Relaxed structures: amorphous SiO2/HfO2 with an oxide layer of 50% Nd and 50% Sr

Each slab has the added oxide between SiO2 below and HfO2 above. Learned potentials melted, quenched and relaxed it. DFT then relaxed only its middle, for up to 12 steps.

A slab (Hf24Nd4O106Si24Sr4), relaxed in r2SCAN:
162
Lattice="10.5 0 0 0 10.5 0 0 0 29" pbc="T T F"
O 2.121 7.28 5.038
O 0.8 4.905 5.054
O 3.674 9.359 5.343
O 4.831 1.484 5.447
O 0.813 2.128 5.399
O 10.127 7.461 5.409
O 3.021 3.514 5.515
Si 0.868 6.426 5.622
O 6.137 9.443 5.678
Si 1.425 3.586 5.802
O 0.05 10.174 5.812
Si 4.831 10.38 5.922
Si 3.241 7.932 6.01
Si 4.372 2.923 6.203
O 5.405 4.219 6.188
O 4.287 6.705 6.194
O 6.742 6.724 6.431
Si 9.913 8.779 6.362
Si 0.687 0.964 6.549
O 8.355 8.876 6.592
Si 6.857 8.357 6.674
Si 5.452 5.758 6.801
O 1.055 6.288 7.24
O 2.126 0.716 7.292
O 1.073 3.748 7.378
O 2.691 8.242 7.527
O 4.603 10.493 7.514
O 4.023 2.496 7.746
O 10.264 1.556 7.773
O 0.096 8.623 7.825
Si 3.498 0.993 8.144
Si 1.317 7.613 8.13
O 6.269 8.581 8.16
O 5.309 5.519 8.408
Si 0.381 2.865 8.532
O 9.74 3.576 9.345
O 7.651 1.31 9.544
O 1.56 2.349 9.503
O 3.427 0.652 9.709
O 1.354 7.485 9.712
Si 6.537 8.479 9.772
Si 4.957 5.812 9.951
O 8.123 8.301 10.122
Sr 9.734 10.422 10.056
O 3.421 6.078 10.264
O 5.759 7.17 10.392
O 6.038 9.83 10.541
Si 2.446 1.581 10.589
Si 6.834 0.754 10.803
O 5.389 4.449 10.752
Si 2.2 6.897 10.994
Nd 8.252 3.307 11.051
O 5.791 1.948 11.294
O 3.311 2.768 11.338
O 9.173 6.229 11.439
O 1.497 0.845 11.633
Si 4.863 3.195 11.696
O 1.324 5.706 11.666
Si 8.707 7.822 11.67
O 10.013 8.769 11.827
O 8.009 0.78 11.929
O 2.642 7.998 12.044
O 10.192 3.82 12.201
Si 10.335 5.431 12.279
O 7.564 8.048 12.751
O 7.289 4.274 12.87
Nd 1.63 2.76 13.213
O 4.809 3.613 13.253
Sr 4.99 7.938 13.317
Nd 1.166 9.51 13.442
O 10.34 5.911 13.804
Si 6.142 4.473 13.955
O 0.146 1.197 14.072
O 3.309 1.408 14.128
Sr 7.938 10.19 14.109
O 5.494 10.178 14.2
O 5.485 5.844 14.362
O 3.088 9.318 14.655
Si 4.064 0.111 14.803
O 9.972 8.711 14.844
O 6.5 3.563 15.335
O 9.174 2.978 15.407
Hf 9.72 6.876 15.384
Si 0.026 2.042 15.481
O 1.309 3.055 15.469
Sr 3.81 3.051 16.035
O 7.419 1.172 16.105
Si 7.715 2.752 16.1
O 4.188 0.65 16.408
O 8.093 6.312 16.367
O 0.605 6.388 16.626
O 10.484 0.962 16.669
O 7.853 3.205 17.687
O 2.712 4.302 18.144
Hf 7.544 5.582 18.068
Nd 7.958 0.485 18.241
O 5.731 4.429 18.156
O 5.846 6.954 18.173
O 9.633 9.335 18.182
O 2.451 9.473 18.178
Hf 0.73 0.17 18.348
Hf 0.986 5.594 18.335
O 2.672 6.844 18.311
O 5.907 9.786 18.331
Hf 4.078 0.209 18.362
O 9.555 4.934 18.481
O 2.269 1.487 18.64
Hf 4.306 5.815 18.75
O 10.062 1.552 19.212
O 4.59 1.971 19.256
O 7.929 7.115 19.434
Hf 2.662 3.074 19.738
Hf 9.306 3.288 19.714
O 0.635 7.043 19.748
Hf 6.077 8.33 19.71
Hf 6.105 3.187 19.778
Hf 2.494 8.24 19.799
Hf 9.486 8.274 19.846
O 7.611 1.955 19.972
O 0.855 4.065 20.112
O 7.637 4.538 20.218
O 4.321 7.16 20.22
O 4.137 9.667 20.216
O 4.242 4.376 20.293
O 7.776 9.523 20.279
O 0.796 9.621 20.253
O 2.494 3.225 21.89
O 5.991 3.227 21.892
O 9.493 3.222 21.894
O 2.494 8.474 21.906
O 5.992 8.475 21.907
O 9.492 8.471 21.905
O 2.494 0.5 22.094
O 5.996 0.5 22.096
O 9.494 0.494 22.099
O 9.496 5.75 22.092
O 2.493 5.752 22.091
O 5.999 5.752 22.096
Hf 0.744 4.637 22.376
Hf 4.245 4.64 22.376
Hf 7.746 4.638 22.38
Hf 0.745 9.885 22.39
Hf 4.244 9.887 22.39
Hf 7.743 9.885 22.392
Hf 2.495 1.976 23.476
Hf 5.995 1.975 23.477
Hf 9.495 1.971 23.478
Hf 2.495 7.218 23.485
Hf 5.996 7.221 23.487
Hf 9.496 7.218 23.485
O 0.747 3.266 23.847
O 4.241 3.268 23.847
O 7.74 3.264 23.849
O 0.745 0.827 23.908
O 4.245 0.829 23.907
O 7.745 0.826 23.912
O 0.744 6.072 23.907
O 4.244 6.073 23.905
O 7.75 6.071 23.91
O 0.745 8.513 23.861
O 4.243 8.513 23.861
O 7.74 8.512 23.863

A slab (Hf24Nd4O106Si24Sr4), relaxed in r2SCAN:
162
Lattice="10.5 0 0 0 10.5 0 0 0 29" pbc="T T F"
O 8.537 1.519 5.078
O 7.627 9.33 5.114
O 7.318 6.586 5.18
O 9.685 7.836 5.31
O 0.241 3.421 5.421
O 8.149 4.062 5.353
O 1.026 5.926 5.584
Si 9.214 2.897 5.737
O 5.529 4.662 5.725
Si 8.112 7.9 5.745
Si 7.677 0.293 5.809
Si 7.079 5.138 5.915
O 2.837 4.144 5.972
O 6.146 0.677 6.242
Si 1.261 4.443 6.222
Si 0.442 7.311 6.163
O 1.574 8.473 6.429
Si 4.309 4.074 6.651
O 4.557 2.524 6.963
O 8.451 0.153 7.227
O 9.367 2.627 7.335
O 7.882 7.853 7.365
O 7.405 5.312 7.506
Si 5.653 1.527 7.562
O 10.353 6.924 7.614
O 3.285 7.091 7.726
O 0.984 4.418 7.842
Si 2.449 8.462 7.812
Si 8.473 1.536 8.095
O 4.376 4.827 8.085
O 7.002 2.208 8.165
O 3.362 9.729 8.16
Si 7.291 6.694 8.354
O 5.745 7.101 8.503
Si 4.351 6.326 8.661
O 5.175 0.782 8.904
O 1.393 8.503 9.04
Si 0.022 7.613 9.079
Si 0.835 4.732 9.412
O 9.015 1.023 9.534
Si 4.138 10.191 9.474
O 9.466 8.747 9.621
O 8 6.569 9.759
O 0.628 6.324 9.914
O 10.021 4.059 10.04
O 2.2 4.173 10.087
O 3.929 6.073 10.244
O 4.983 9.046 10.287
Si 8.895 10.093 10.331
O 3.102 0.359 10.498
O 7.287 10.138 10.732
O 4.846 3.545 10.768
Si 3.606 4.524 10.834
Si 5.98 9.457 11.544
Nd 6.528 2.217 11.553
Si 9.803 4.061 11.676
O 9.805 10.251 11.654
O 0.38 2.868 12.034
O 8.273 3.627 11.979
Si 3.31 0.049 12.096
Sr 7.591 6.295 12.096
O 5.041 0.211 12.208
Sr 1.798 7.065 12.249
O 3.133 4.738 12.401
O 10.063 5.454 12.456
O 6.521 8.47 12.643
O 2.811 9.155 12.587
O 2.552 1.315 12.794
Si 9.343 0.072 13.178
O 7.929 0.845 13.229
Si 1.195 2.102 13.162
O 6.063 2.954 13.611
O 0.057 1.097 13.814
Si 2.725 4.466 13.977
O 5.979 5.732 14
O 9.329 9.258 14.088
O 1.683 3.213 14.242
O 1.991 5.815 14.367
Si 5.642 4.207 14.501
Sr 8.261 2.664 14.879
O 4.038 4.136 14.873
Nd 7.128 9.447 15.164
O 6.58 4.242 15.844
Nd 0.289 6.391 15.773
O 5.282 8.043 15.842
O 1.39 8.144 15.831
Sr 0.366 10.23 15.881
O 8.03 7.437 15.95
O 8.414 0.704 16.078
Hf 6.239 6.383 16.075
Nd 3.199 8.027 17.316
O 1.85 5.829 17.494
O 4.643 5.904 17.575
O 7.183 9.543 17.731
O 1.866 10.083 17.707
O 1.96 2.664 17.799
O 9.713 2.779 17.791
O 4.476 9.997 17.808
O 4.455 2.676 17.921
O 7.265 2.652 17.927
O 7.194 6.075 17.913
O 9.699 6.096 17.867
O 9.715 9.544 17.912
Hf 8.354 0.868 18.114
Hf 3.151 4.348 18.165
Hf 8.393 7.891 18.222
Hf 3.169 1.015 18.337
Hf 8.356 4.337 18.377
O 1.668 7.9 19.259
Hf 5.74 9.605 19.326
Hf 5.83 2.614 19.398
Hf 0.553 2.66 19.361
Hf 0.642 6.185 19.365
Hf 5.701 6.177 19.412
Hf 0.641 9.664 19.379
O 6.901 0.818 19.558
O 1.716 4.426 19.633
O 6.963 7.882 19.62
O 9.684 0.936 19.745
O 6.907 4.39 19.747
O 4.457 7.863 19.718
O 1.722 0.963 19.78
O 4.367 4.488 19.816
O 9.683 7.843 19.847
O 4.432 0.938 19.91
O 9.67 4.376 19.875
O 0.317 2.649 21.516
O 5.564 2.654 21.495
O 0.315 6.154 21.519
O 5.562 6.158 21.498
O 0.316 9.656 21.517
O 5.562 9.665 21.494
O 3.035 2.656 21.699
O 8.289 2.651 21.703
O 3.033 6.158 21.695
O 8.29 6.155 21.706
O 3.033 9.657 21.697
O 8.289 9.654 21.701
Hf 4.152 0.907 21.978
Hf 9.407 0.903 21.998
Hf 4.151 4.407 21.979
Hf 9.404 4.402 22
Hf 4.15 7.909 21.977
Hf 9.405 7.905 22
Hf 1.571 2.653 23.098
Hf 6.812 2.652 23.084
Hf 1.571 6.155 23.098
Hf 6.812 6.155 23.085
Hf 1.571 9.655 23.099
Hf 6.812 9.656 23.082
O 5.52 7.914 23.448
O 0.276 0.907 23.475
O 2.72 0.904 23.515
O 5.52 0.911 23.454
O 7.962 0.902 23.517
O 0.274 4.404 23.475
O 2.719 4.407 23.513
O 5.519 4.409 23.452
O 7.958 4.402 23.516
O 0.275 7.906 23.475
O 2.72 7.905 23.514
O 7.96 7.906 23.518

A slab (Hf24Nd4O106Si24Sr4), relaxed in r2SCAN:
162
Lattice="10.5 0 0 0 10.5 0 0 0 29" pbc="T T F"
O 0.289 7.352 5.127
O 8.168 8.371 5.125
O 7.539 0.433 5.285
O 8.546 5.795 5.334
O 2.95 8.216 5.331
O 5.524 9.154 5.256
O 7.878 3.098 5.66
Si 9.219 7.242 5.659
Si 7.068 9.426 5.727
O 3.415 0.221 5.987
O 10.325 4.081 6.032
Si 4.06 9.236 5.986
O 9.895 1.526 6.054
Si 1.636 7.568 6.053
Si 8.265 1.59 6.162
O 1.94 2.366 6.18
Si 8.732 4.411 6.153
Si 0.412 2.685 6.596
O 2.099 6.208 6.826
Si 2.875 1.327 7.031
O 1.203 8.597 7.243
O 9.375 7.399 7.277
O 7.112 9.356 7.359
O 4.313 8.902 7.537
O 7.849 1.303 7.741
O 4.19 2.051 7.677
O 8.316 4.594 7.697
Si 10.303 8.498 8.04
O 9.588 9.929 7.99
O 1.874 0.763 8.221
O 0.317 2.795 8.225
O 5.764 4.244 8.226
O 3.12 4.274 8.251
Si 2.657 5.803 8.3
Si 8.041 10.284 8.326
Si 4.426 3.384 8.579
O 3.954 6.67 8.756
Si 7.218 4.515 8.87
Si 4.347 8.219 8.981
Si 0.974 1.683 9.213
O 1.527 5.873 9.488
O 0.187 8.303 9.581
O 6.973 5.863 9.689
O 5.737 8.161 9.783
O 3.346 9.077 9.888
O 7.81 10.24 9.903
O 7.795 3.449 9.954
O 4.402 3.063 10.148
O 0.104 0.711 10.217
O 1.511 2.543 10.517
O 9.764 5.066 10.718
Si 6.563 7.069 10.662
O 8.028 7.795 10.835
Si 0.779 5.654 10.899
Si 0.444 8.635 11.13
Si 8.738 3.873 11.208
Si 8.123 9.363 11.236
O 3.537 0.862 11.258
Si 3.292 9.763 11.351
Si 0.468 1.714 11.537
Si 4.247 2.292 11.577
O 9.57 2.558 11.694
O 0.558 7.094 11.692
O 1.705 9.441 11.73
O 9.659 9.355 11.819
O 1.446 4.756 12.025
O 6.091 6.716 12.143
O 5.664 2.354 12.28
O 7.159 9.844 12.377
O 7.93 4.314 12.509
O 4.132 9.189 12.536
O 3.34 3.148 12.652
Sr 8.868 6.497 12.904
O 0.855 1.211 12.98
Sr 7.642 1.547 13.077
Si 2.359 4.284 13.293
Sr 5.54 4.617 13.36
O 3.275 5.52 13.802
Nd 5.808 8.887 14.029
Nd 1.965 10.17 14.522
O 1.475 3.828 14.553
O 7.921 7.949 14.579
O 5.906 0.589 14.8
O 10.319 6.149 14.934
O 3.63 8.589 15.131
O 8.005 2.486 15.329
Nd 2.037 6.416 15.595
O 0.671 8.614 15.574
Nd 10.275 2.838 15.716
O 5.03 3.543 15.835
Hf 9.238 7.478 15.91
O 0.518 0.757 15.959
Hf 6.27 1.968 16.065
O 4.548 6.556 16.734
O 8.281 6.037 16.838
Hf 4.116 8.597 17.07
O 2.747 10.249 17.104
O 5.953 9.312 17.286
Hf 4.554 4.718 17.392
O 2.478 4.754 17.512
Hf 0.793 9.654 17.488
O 2.227 7.731 17.639
O 9.628 8.423 17.706
O 9.561 3.478 17.846
O 6.294 1.382 17.967
O 6.347 4.232 18.199
Hf 8.2 4.909 18.422
O 0.121 0.708 18.729
Sr 2.763 1.275 19.051
O 4.127 3.369 19.12
O 4.246 8.882 19.239
Hf 6.18 9.984 19.156
Hf 9.66 2.256 19.518
Hf 2.361 4.533 19.516
Hf 6.187 2.588 19.624
Hf 2.622 7.708 19.621
O 0.928 8.9 19.617
Hf 9.416 8.057 19.69
O 1.031 3.056 19.765
O 3.858 6.005 19.811
O 8.468 6.272 19.83
O 7.746 8.948 19.767
O 7.77 1.021 20.008
O 8.004 3.507 19.953
O 1.141 6.099 20.012
O 4.874 0.877 20.061
O 2.709 2.169 21.681
O 6.205 2.166 21.68
O 9.708 2.164 21.68
O 2.701 7.417 21.675
O 6.208 7.415 21.677
O 9.71 7.414 21.677
O 2.706 4.891 21.871
O 6.208 4.889 21.871
O 9.708 4.886 21.867
O 2.708 10.143 21.872
O 6.207 10.139 21.869
O 9.708 10.138 21.868
Hf 0.958 0.759 22.163
Hf 4.458 0.759 22.163
Hf 7.958 0.756 22.162
Hf 0.956 6.008 22.159
Hf 4.457 6.006 22.159
Hf 7.959 6.006 22.16
Hf 2.707 3.423 23.264
Hf 6.207 3.421 23.262
Hf 9.708 3.422 23.262
Hf 2.706 8.671 23.26
Hf 6.207 8.671 23.259
Hf 9.708 8.671 23.26
O 0.958 2.131 23.635
O 4.458 2.132 23.636
O 7.957 2.13 23.631
O 0.957 7.38 23.633
O 4.453 7.381 23.627
O 7.959 7.38 23.63
O 0.955 4.573 23.689
O 4.457 4.573 23.689
O 7.959 4.572 23.69
O 0.956 9.822 23.689
O 4.458 9.821 23.689
O 7.957 9.821 23.688

A slab (Hf24Nd4O106Si24Sr4), relaxed in r2SCAN:
162
Lattice="10.5 0 0 0 10.5 0 0 0 29" pbc="T T F"
O 8.62 4.161 5.063
O 0.747 5.16 5.221
O 5.714 4.137 5.256
O 2.702 7.331 5.349
O 5.277 7.773 5.535
O 3.892 2.138 5.683
Si 7.195 4.681 5.734
O 7.341 6.293 5.673
Si 10.064 4.243 5.883
Si 2.022 5.938 5.938
O 3.81 9.864 5.861
O 3.202 4.806 5.972
Si 4.367 3.67 6.106
Si 3.845 8.242 6.103
O 0.061 2.708 6.232
O 7.486 8.92 6.321
Si 6.628 7.547 6.389
O 9.301 0.423 6.502
Si 3.911 0.792 6.641
O 9.757 8.275 7.235
Si 8.727 9.537 7.153
O 7.202 4.192 7.272
O 9.688 4.899 7.334
O 1.394 6.51 7.321
Si 9.943 1.676 7.356
O 5.21 1.019 7.637
O 2.667 0.768 7.652
O 4.679 3.568 7.695
O 3.847 7.892 7.707
O 6.277 7.185 7.956
Si 0.535 7.675 8.041
Si 8.517 4.153 8.191
O 8.979 2.593 8.308
O 1.433 8.998 8.285
O 0.371 0.977 8.488
Si 5.148 2.332 8.624
O 8.257 10.079 8.603
Si 1.675 0.043 8.689
Si 4.896 7.31 8.814
O 8.278 5.093 9.444
O 10.349 7.096 9.38
O 6.416 2.647 9.624
O 4.168 6.097 9.604
O 3.955 2.058 9.699
O 5.395 8.255 10.039
Si 8.549 10.241 10.196
O 2.092 10.296 10.246
O 1.709 5.714 10.504
O 10.069 9.97 10.648
O 8.264 1.236 10.734
O 1.508 2.74 10.687
Si 0.443 6.652 10.799
Si 3.063 2.679 10.899
Si 3.29 5.664 10.916
O 7.727 9.06 10.939
Si 8.156 5.312 11.008
Si 7.088 2.324 11.123
Si 6.489 8.069 11.226
O 3.714 4.157 11.264
Si 1.002 9.623 11.255
O 7.055 6.455 11.372
O 0.95 8.01 11.529
O 7.907 3.8 11.595
O 9.658 5.853 11.553
O 3.515 6.633 12.232
O 3.329 1.784 12.271
O 6.304 1.769 12.36
Sr 0.164 3.473 12.405
O 5.883 8.364 12.646
O 1.366 10.285 12.676
O 1.401 5.518 13.225
Si 2.372 0.979 13.269
Si 2.538 6.603 13.635
Sr 5.664 10.408 13.903
O 1.194 1.828 14.016
Nd 5.759 6.435 14.079
O 1.644 7.838 14.262
O 3.293 0.268 14.36
O 5.718 4.215 14.607
Nd 10.177 6.369 14.561
O 9.898 3.923 14.804
O 3.622 6.348 14.803
O 7.899 6.304 15.123
O 9.461 8.71 15.191
Nd 0.968 9.859 15.29
O 6.145 8.45 15.432
Nd 4.205 2.917 15.513
O 2.24 3.985 15.512
Sr 7.668 3.388 15.559
Hf 0.728 2.866 15.867
Hf 7.863 8.035 16.148
O 9.95 1.104 16.297
O 6.033 1.374 16.256
O 2.16 1.352 16.576
O 0.205 6.408 16.738
Sr 2.64 5.843 17.019
O 4.295 4.106 17.506
O 0.545 3.948 17.726
O 8.057 4.292 17.793
O 0.904 9.56 17.784
O 7.783 9.622 17.751
O 8.137 7.074 17.941
Hf 6.22 0.607 18.049
Hf 9.598 0.341 18.098
Hf 9.595 5.603 18.148
O 4.319 10.151 18.107
Hf 2.434 0.575 18.338
O 8.12 1.549 18.648
O 2.728 7.521 18.933
O 0.523 1.401 19.039
O 5.794 2.221 19.131
O 2.902 2.212 19.318
O 5.893 7.436 19.323
Hf 4.374 3.687 19.379
Hf 1.052 3.278 19.536
Hf 7.638 3.348 19.457
Hf 7.678 8.343 19.479
Hf 0.944 8.357 19.511
Hf 4.35 8.597 19.506
O 10.113 6.92 19.578
O 9.611 4.244 19.93
O 2.56 4.639 19.945
O 9.578 9.583 19.857
O 6.226 9.863 19.942
O 6.125 4.593 20.015
O 2.514 9.811 20.044
O 0.859 3.338 21.617
O 4.357 3.344 21.614
O 7.866 3.338 21.616
O 0.862 8.588 21.624
O 4.361 8.592 21.622
O 7.87 8.587 21.625
O 0.858 0.616 21.82
O 4.359 0.618 21.814
O 7.862 0.614 21.818
O 0.861 5.866 21.817
O 4.362 5.87 21.809
O 7.863 5.867 21.814
Hf 2.611 4.756 22.098
Hf 6.111 4.757 22.097
Hf 9.612 4.753 22.102
Hf 2.608 10.004 22.107
Hf 6.11 10.005 22.106
Hf 9.612 10.002 22.111
Hf 0.859 2.093 23.204
Hf 4.359 2.093 23.198
Hf 7.86 2.091 23.203
Hf 0.862 7.339 23.209
Hf 4.363 7.34 23.204
Hf 7.865 7.338 23.208
O 2.61 0.947 23.629
O 6.108 0.947 23.627
O 9.608 0.945 23.633
O 2.608 3.388 23.573
O 6.108 3.387 23.569
O 9.609 3.387 23.578
O 2.615 6.193 23.626
O 6.112 6.194 23.625
O 9.611 6.192 23.63
O 2.61 8.636 23.581
O 6.113 8.636 23.578
O 9.615 8.634 23.587

A slab (Hf24Nd4O106Si24Sr4), relaxed in r2SCAN:
162
Lattice="10.5 0 0 0 10.5 0 0 0 29" pbc="T T F"
O 6.755 5.609 5.114
O 3.919 6.022 5.105
O 9.316 6.219 5.122
O 10.026 8.776 5.121
O 8.464 3.611 5.289
O 1.366 6.71 5.287
O 8.96 0.891 5.503
Si 8.218 5.173 5.688
Si 10.4 7.28 5.689
O 2.693 2.35 5.801
Si 5.292 5.45 5.788
O 5.055 3.831 5.856
O 0.951 0.298 5.969
Si 9.948 10.167 5.971
Si 2.692 6.386 6.139
Si 8.991 2.382 6.208
O 4.995 1.237 6.496
Si 4.161 2.634 6.473
O 0.071 2.704 6.48
Si 1.38 1.749 6.567
O 3.12 7.67 7.033
O 5.299 9.043 7.107
O 2.547 5.173 7.232
O 5.401 6.365 7.155
O 8.339 5.241 7.307
O 10.437 7.407 7.32
O 9.418 9.768 7.469
Si 5.199 0.071 7.622
O 8.08 2.36 7.562
Si 4.609 7.704 7.69
O 3.86 3.095 7.995
O 1.715 1.569 8.13
O 6.625 0.3 8.33
Si 9.597 8.398 8.319
O 3.906 0.121 8.6
Si 3.162 4.442 8.56
O 8.208 7.57 8.589
Si 8.342 5.941 8.748
Si 7.746 1.364 8.88
Si 2.697 0.893 9.306
O 4.566 7.713 9.287
O 9.713 5.385 9.399
O 8.996 0.616 9.5
O 1.699 4.939 9.456
O 4.227 5.149 9.519
O 0.094 7.85 9.602
O 7.149 5.495 9.696
Si 0.552 6.131 9.865
O 7.257 2.448 10.008
Sr 10.499 2.211 10.213
O 1.764 10.394 10.171
O 3.042 2.069 10.415
Si 4.308 6.541 10.387
O 2.966 6.889 11.166
Si 6.887 5.652 11.307
O 5.491 6.461 11.437
O 0.559 6.256 11.48
Si 7.63 2.9 11.556
Sr 8.995 8.56 11.73
O 9.189 3.186 11.839
Si 1.365 10.226 11.792
O 4.815 0.874 11.946
O 6.67 4.163 11.883
O 10.367 0.182 11.973
Si 3.503 1.777 12.02
O 7.011 9.718 12.035
O 8.002 6.44 12.107
O 1.519 8.69 12.227
Si 1.772 7.075 12.254
O 2.323 0.787 12.586
O 7.168 1.748 12.576
Si 6.201 0.409 12.683
O 3.516 3.143 12.849
O 1.832 6.477 13.691
Sr 0.418 4.093 13.808
Sr 8.868 0.553 13.865
O 4.363 5.42 14.197
O 6.112 0.277 14.288
Si 3.905 3.912 14.351
O 9.058 8.392 14.389
Nd 7.533 6.654 14.463
O 5.688 7.98 14.904
O 9.334 5.135 15.028
O 5.05 2.998 15.063
O 2.487 3.685 15.208
Nd 3.387 7.436 15.225
O 10.042 1.949 15.413
O 1.316 9.179 15.411
Hf 5.875 9.627 15.931
Hf 10.042 8.923 16.148
O 3.947 9.786 16.196
O 8.125 10.115 16.281
Nd 2.131 0.696 16.369
O 7.64 2.994 16.463
O 7.511 5.971 16.651
Hf 8.949 4.556 16.846
Hf 5.626 2.767 16.933
O 3.111 6.125 16.923
Hf 8.888 1.421 16.992
O 0.038 0.137 17.308
Hf 2.454 4.395 17.284
O 3.686 2.528 17.449
O 6.042 0.773 17.627
O 0.497 4.669 17.572
O 10.183 7.688 17.631
O 6.279 8.328 17.601
O 5.649 4.512 17.942
O 9.527 2.825 18.279
Hf 6.934 6.507 18.493
O 2.058 0.696 18.672
Hf 7.118 9.752 18.81
O 8.646 5.34 18.89
O 8.688 0.451 18.972
O 2.81 4.386 19.234
Hf 0.19 0.776 19.422
O 8.059 8.007 19.415
Nd 4.168 0.851 19.531
Hf 10.323 4.292 19.584
Hf 10.034 7.736 19.629
Hf 4.676 4.411 19.755
O 5.467 2.638 20.088
O 5.816 6.046 20.105
O 0.463 9.427 20.138
O 0.648 2.58 20.237
O 0.53 6.104 20.16
O 5.785 9.79 20.155
O 4.528 0.833 21.838
O 9.779 0.838 21.836
O 4.532 4.333 21.839
O 9.782 4.339 21.837
O 4.534 7.839 21.841
O 9.785 7.831 21.839
O 1.803 0.832 22.032
O 7.053 0.834 22.035
O 1.807 4.333 22.034
O 7.057 4.335 22.033
O 1.812 7.832 22.032
O 7.059 7.832 22.034
Hf 0.689 2.583 22.319
Hf 5.939 2.584 22.322
Hf 0.691 6.084 22.323
Hf 5.943 6.083 22.323
Hf 0.692 9.581 22.319
Hf 5.94 9.582 22.323
Hf 3.274 0.832 23.421
Hf 8.524 0.834 23.42
Hf 3.275 4.331 23.422
Hf 8.526 4.334 23.422
Hf 3.278 7.832 23.424
Hf 8.528 7.832 23.423
O 2.125 2.581 23.848
O 4.566 2.583 23.791
O 7.376 2.585 23.849
O 9.816 2.586 23.788
O 4.569 6.081 23.792
O 9.82 6.083 23.794
O 2.127 9.581 23.848
O 4.569 9.584 23.796
O 7.378 9.582 23.849
O 9.818 9.585 23.787
O 2.128 6.083 23.852
O 7.379 6.083 23.851

A slab (Hf24Nd4O106Si24Sr4), relaxed in r2SCAN:
162
Lattice="10.5 0 0 0 10.5 0 0 0 29" pbc="T T F"
O 10.09 9.16 5.128
O 9.346 1.275 5.212
O 10.116 6.56 5.197
O 9.196 4.045 5.343
O 2.081 8.043 5.437
Si 0.441 7.893 5.709
O 7.469 5.895 5.878
Si 9.2 10.285 5.904
Si 9.087 5.543 5.989
O 4.703 9.292 6.027
O 7.614 9.796 6
Si 9.341 2.633 6.133
O 5.853 1.203 6.194
O 4.55 5.86 6.184
Si 3.198 8.731 6.509
Si 6.062 10.117 6.539
O 5.995 3.833 6.655
Si 6.083 5.442 6.651
O 0.166 2.857 7.035
Si 6.465 2.39 7.137
O 8.076 2.392 7.112
O 2.293 9.936 7.104
O 10.027 10.475 7.309
Si 3.392 6.002 7.385
O 0.282 7.858 7.351
O 1.754 5.787 7.452
O 9.614 5.577 7.565
O 3.493 7.612 7.662
Si 1.002 10.329 8.003
O 6.267 6.156 8.094
Si 0.398 6.431 8.161
O 6.15 9.936 8.156
O 3.85 4.76 8.355
O 1.461 1.271 8.584
Si 0.568 2.601 8.577
O 6.029 2.026 8.655
O 1.471 3.806 9.093
Si 6.235 0.54 9.357
O 0.664 9.576 9.395
Si 2.974 4.201 9.631
Si 6.988 5.785 9.568
O 9.846 2.527 9.665
O 8.023 4.489 9.687
O 0.32 6.665 9.698
O 7.639 0.402 10.074
O 7.884 7.066 10.061
O 3.822 3.067 10.251
O 4.957 0.144 10.374
Si 9.105 3.685 10.59
O 2.409 5.342 10.741
O 5.938 5.506 10.806
Nd 9.708 10.477 10.765
Si 0.875 5.846 10.945
O 5.915 8.369 10.972
O 10.237 4.699 11.254
O 3.224 8.76 11.297
Si 7.417 7.917 11.371
Si 4.76 9.376 11.418
O 8.502 2.683 11.736
Sr 3.77 1.686 11.914
O 8.472 8.964 11.947
O 1.085 7.031 12.065
Si 6.176 5.585 12.441
Si 1.995 8.427 12.351
O 1.01 9.705 12.578
O 7.15 6.929 12.677
O 5.955 2.022 12.857
Si 7.342 2.775 12.921
O 7.111 4.376 12.976
O 4.939 9.839 12.963
O 2.454 3.323 13.134
O 4.884 5.849 13.325
Sr 2.586 5.576 13.61
O 2.65 8.055 13.793
O 7.99 2.036 14.23
Sr 9.022 8.486 14.307
O 3.556 1.436 14.636
Si 2.507 2.688 14.572
Sr 5.231 7.939 14.624
Nd 5.746 0.832 14.932
O 1.142 1.875 14.863
O 9.31 6.343 14.917
Nd 2.07 10.115 14.884
O 3.096 3.891 15.554
O 7.101 9.507 15.612
Nd 9.605 1.777 15.728
O 10.469 9.884 15.761
O 10.325 4.07 15.924
Si 9.073 5.173 15.904
O 3.96 9.463 15.874
O 7.581 4.475 15.963
O 5.489 2.759 17.264
O 1.755 2.756 17.538
Hf 3.608 3.797 17.474
O 5.506 8.031 17.493
O 1.87 8.127 17.509
O 8.946 8.224 17.507
O 1.994 0.109 17.559
O 5.481 0.136 17.606
O 8.863 0.333 17.581
O 9.216 5.545 17.576
Hf 7.209 9.37 17.675
O 8.903 2.958 17.752
Hf 7 4.046 17.848
Hf 3.719 9.264 17.793
Hf 0.145 9.398 17.769
Hf 0.253 4.067 18.043
O 5.114 5.193 17.983
O 2.2 5.218 18.067
Hf 1.908 1.427 19.089
Hf 5.418 1.442 19.099
Hf 5.586 6.825 19.092
Hf 1.798 6.874 19.108
Hf 8.944 6.865 19.112
Hf 8.855 1.531 19.205
O 3.688 2.636 19.199
O 3.695 7.582 19.333
O 7.233 7.966 19.338
O 7.05 2.649 19.378
O 0.13 7.973 19.387
O 0.162 0.109 19.507
O 0.19 2.629 19.484
O 7.241 5.404 19.465
O 3.698 0.043 19.561
O 7.188 0.112 19.564
O 0.151 5.421 19.617
O 1.924 1.216 21.237
O 5.436 1.211 21.241
O 8.936 1.215 21.238
O 1.919 6.464 21.234
O 5.435 6.461 21.236
O 8.923 6.466 21.237
O 1.925 3.94 21.427
O 5.427 3.935 21.425
O 8.925 3.939 21.429
O 1.93 9.19 21.423
O 5.433 9.188 21.429
O 8.931 9.189 21.434
Hf 0.174 5.058 21.718
Hf 3.676 5.054 21.715
Hf 7.176 5.058 21.72
Hf 0.18 10.31 21.721
Hf 3.681 10.306 21.72
Hf 7.183 10.306 21.723
Hf 1.925 2.473 22.819
Hf 5.428 2.473 22.82
Hf 8.928 2.473 22.82
Hf 1.927 7.724 22.814
Hf 5.43 7.72 22.817
Hf 8.929 7.721 22.821
O 0.181 1.182 23.194
O 3.678 1.181 23.188
O 7.184 1.183 23.192
O 0.175 3.625 23.247
O 3.677 3.622 23.245
O 7.174 3.624 23.249
O 0.174 6.432 23.189
O 3.677 6.431 23.179
O 7.178 6.431 23.193
O 0.183 8.873 23.247
O 3.678 8.871 23.245
O 7.178 8.873 23.251
